Relaxed structures: Pt3Sn(111) on TiO2(110) (rutile structure)

The metal film is strained to fit the substrate, and the learned potential PET-MAD placed it. DFT then relaxed the substrate's upper half and the film's two nearest planes, with the rest of the film rigid.

The strained film alone (48 Pt and 16 Sn atoms), relaxed in r2SCAN+rVV10:
64
Lattice="0 5.9037 0 -19.4455 0 0 0 0 28.9833" pbc="T T F"
Sn -18.651 2.275 16.432
Sn -8.918 2.287 16.437
Sn -13.774 5.231 16.433
Sn -4.057 5.242 16.435
Pt -16.085 0.822 16.648
Pt -11.443 0.814 16.639
Pt -1.715 0.817 16.638
Pt -13.792 2.443 16.649
Pt -4.059 2.448 16.648
Pt -16.317 3.748 16.631
Pt -6.58 3.769 16.637
Pt -18.644 5.392 16.646
Pt -8.92 5.4 16.648
Pt -6.371 0.847 16.652
Pt -11.233 3.788 16.652
Pt -1.513 3.802 16.653
Sn -15.449 2.37 18.835
Sn -5.724 2.372 18.833
Sn -10.587 5.322 18.832
Sn -0.861 5.323 18.836
Pt -17.835 0.91 18.876
Pt -13.072 0.88 18.877
Pt -8.112 0.908 18.882
Pt -3.347 0.881 18.876
Pt -10.585 2.298 18.878
Pt -0.861 2.303 18.876
Pt -17.929 3.834 18.878
Pt -8.21 3.832 18.876
Pt -12.976 3.859 18.881
Pt -3.253 3.861 18.883
Pt -15.445 5.253 18.879
Pt -5.723 5.252 18.877
Pt -14.688 0.869 21.137
Pt -9.827 0.869 21.137
Pt -4.965 0.869 21.137
Pt -0.104 0.869 21.137
Pt -17.119 2.345 21.137
Sn -12.257 2.345 21.137
Pt -7.396 2.345 21.137
Sn -2.535 2.345 21.137
Pt -14.688 3.821 21.137
Pt -9.827 3.821 21.137
Pt -4.965 3.821 21.137
Pt -0.104 3.821 21.137
Sn -17.119 5.297 21.137
Pt -12.257 5.297 21.137
Sn -7.396 5.297 21.137
Pt -2.535 5.297 21.137
Pt -16.308 0.869 23.452
Pt -11.447 0.869 23.452
Pt -6.586 0.869 23.452
Pt -1.724 0.869 23.452
Sn -18.739 2.345 23.452
Pt -13.878 2.345 23.452
Sn -9.016 2.345 23.452
Pt -4.155 2.345 23.452
Pt -16.308 3.821 23.452
Pt -11.447 3.821 23.452
Pt -6.586 3.821 23.452
Pt -1.724 3.821 23.452
Pt -18.739 5.297 23.452
Sn -13.878 5.297 23.452
Pt -9.016 5.297 23.452
Sn -4.155 5.297 23.452

The substrate's slab alone (72 O and 36 Ti atoms), relaxed in r2SCAN+rVV10:
108
Lattice="0 5.9037 0 -19.4455 0 0 0 0 28.9833" pbc="T T F"
O -16.203 0.01 5.5
O -9.721 0.01 5.5
O -3.239 0.01 5.5
O -16.203 2.961 5.5
O -9.721 2.961 5.5
O -3.239 2.961 5.5
O -18.242 1.484 6.556
Ti -16.202 1.492 6.579
O -14.162 1.484 6.554
O -11.76 1.484 6.556
Ti -9.721 1.492 6.579
O -7.681 1.484 6.554
O -5.279 1.484 6.556
Ti -3.239 1.492 6.579
O -1.199 1.484 6.554
O -18.242 4.436 6.556
Ti -16.202 4.443 6.579
O -14.162 4.436 6.554
O -11.76 4.436 6.556
Ti -9.721 4.443 6.579
O -7.681 4.436 6.554
O -5.279 4.436 6.556
Ti -3.239 4.443 6.579
O -1.199 4.436 6.554
Ti -19.444 0.002 6.844
Ti -12.962 0.002 6.844
Ti -6.48 0.002 6.844
Ti -19.444 2.954 6.844
Ti -12.962 2.954 6.844
Ti -6.48 2.954 6.844
O -16.203 0.001 8.021
O -9.721 0.001 8.021
O -3.239 0.001 8.021
O -16.203 2.953 8.021
O -9.721 2.953 8.021
O -3.239 2.953 8.021
O -12.963 0.002 8.69
O -6.481 0.002 8.69
O 0 0.002 8.69
O -12.963 2.953 8.69
O -6.481 2.953 8.69
O 0 2.953 8.69
Ti -16.204 0 9.963
Ti -9.723 0 9.963
Ti -3.241 0 9.963
O -17.473 1.476 9.963
O -14.936 1.476 9.963
Ti -12.964 1.476 9.963
O -10.991 1.476 9.963
O -8.454 1.476 9.963
Ti -6.482 1.476 9.963
O -4.509 1.476 9.963
O -1.972 1.476 9.963
Ti 0 1.476 9.963
Ti -16.204 2.952 9.963
Ti -9.723 2.952 9.963
Ti -3.241 2.952 9.963
O -17.473 4.428 9.963
O -14.936 4.428 9.963
Ti -12.964 4.428 9.963
O -10.991 4.428 9.963
O -8.454 4.428 9.963
Ti -6.482 4.428 9.963
O -4.509 4.428 9.963
O -1.972 4.428 9.963
Ti 0 4.428 9.963
O -12.963 0.001 11.236
O -6.482 0.001 11.236
O 0 0.001 11.236
O -12.963 2.953 11.236
O -6.482 2.953 11.236
O 0 2.953 11.236
O -16.204 2.947 11.905
O -9.722 2.947 11.905
O -3.24 2.947 11.905
O -16.204 5.899 11.905
O -9.722 5.899 11.905
O -3.24 5.899 11.905
Ti -12.963 0.004 13.083
Ti -6.481 0.004 13.083
Ti 0.001 0.004 13.083
Ti -12.963 2.956 13.083
Ti -6.481 2.956 13.083
Ti 0.001 2.956 13.083
Ti -16.204 1.494 13.347
Ti -9.722 1.494 13.347
Ti -3.24 1.494 13.347
Ti -16.204 4.446 13.347
Ti -9.722 4.446 13.347
Ti -3.24 4.446 13.347
O -18.243 1.479 13.37
O -14.164 1.479 13.371
O -11.761 1.479 13.37
O -7.682 1.479 13.371
O -5.279 1.479 13.37
O -1.2 1.479 13.371
O -18.243 4.431 13.37
O -14.164 4.431 13.371
O -11.761 4.431 13.37
O -7.682 4.431 13.371
O -5.279 4.431 13.37
O -1.2 4.431 13.371
O -16.203 0.007 14.428
O -9.722 0.007 14.428
O -3.24 0.007 14.428
O -16.203 2.959 14.428
O -9.722 2.959 14.428
O -3.24 2.959 14.428

The strained film alone (48 Pt and 16 Sn atoms), relaxed in r2SCAN+rVV10:
64
Lattice="0 5.9037 0 -19.4455 0 0 0 0 28.9833" pbc="T T F"
Sn -18.526 2.141 16.569
Sn -8.803 2.141 16.569
Sn -13.664 5.092 16.569
Sn -3.942 5.092 16.569
Pt -16.078 0.678 16.769
Pt -11.229 0.654 16.769
Pt -6.356 0.678 16.769
Pt -1.507 0.654 16.769
Pt -13.673 2.151 16.779
Pt -3.95 2.151 16.779
Pt -16.091 3.606 16.769
Pt -11.217 3.63 16.769
Pt -6.368 3.606 16.769
Pt -1.494 3.63 16.769
Pt -18.534 5.103 16.779
Pt -8.812 5.103 16.779
Pt -17.774 0.686 19.002
Pt -12.918 0.655 19.002
Pt -8.051 0.686 19.002
Pt -3.195 0.655 19.002
Sn -15.345 2.146 18.96
Pt -10.48 2.142 19.004
Sn -5.622 2.146 18.96
Pt -0.757 2.142 19.004
Pt -17.779 3.607 19.002
Pt -12.912 3.637 19.002
Pt -8.057 3.607 19.002
Pt -3.19 3.637 19.002
Pt -15.341 5.094 19.004
Sn -10.483 5.098 18.96
Pt -5.619 5.094 19.004
Sn -0.761 5.098 18.96
Pt -19.442 0.668 21.26
Pt -14.58 0.668 21.26
Pt -9.719 0.668 21.26
Pt -4.857 0.668 21.26
Pt -17.011 2.144 21.26
Sn -12.149 2.144 21.26
Pt -7.288 2.144 21.26
Sn -2.427 2.144 21.26
Pt -19.442 3.62 21.26
Pt -14.58 3.62 21.26
Pt -9.719 3.62 21.26
Pt -4.857 3.62 21.26
Sn -17.011 5.096 21.26
Pt -12.149 5.096 21.26
Sn -7.288 5.096 21.26
Pt -2.427 5.096 21.26
Pt -16.201 0.668 23.575
Pt -11.339 0.668 23.575
Pt -6.478 0.668 23.575
Pt -1.616 0.668 23.575
Sn -18.631 2.144 23.575
Pt -13.77 2.144 23.575
Sn -8.909 2.144 23.575
Pt -4.047 2.144 23.575
Pt -16.201 3.62 23.575
Pt -11.339 3.62 23.575
Pt -6.478 3.62 23.575
Pt -1.616 3.62 23.575
Pt -18.631 5.096 23.575
Sn -13.77 5.096 23.575
Pt -8.909 5.096 23.575
Sn -4.047 5.096 23.575
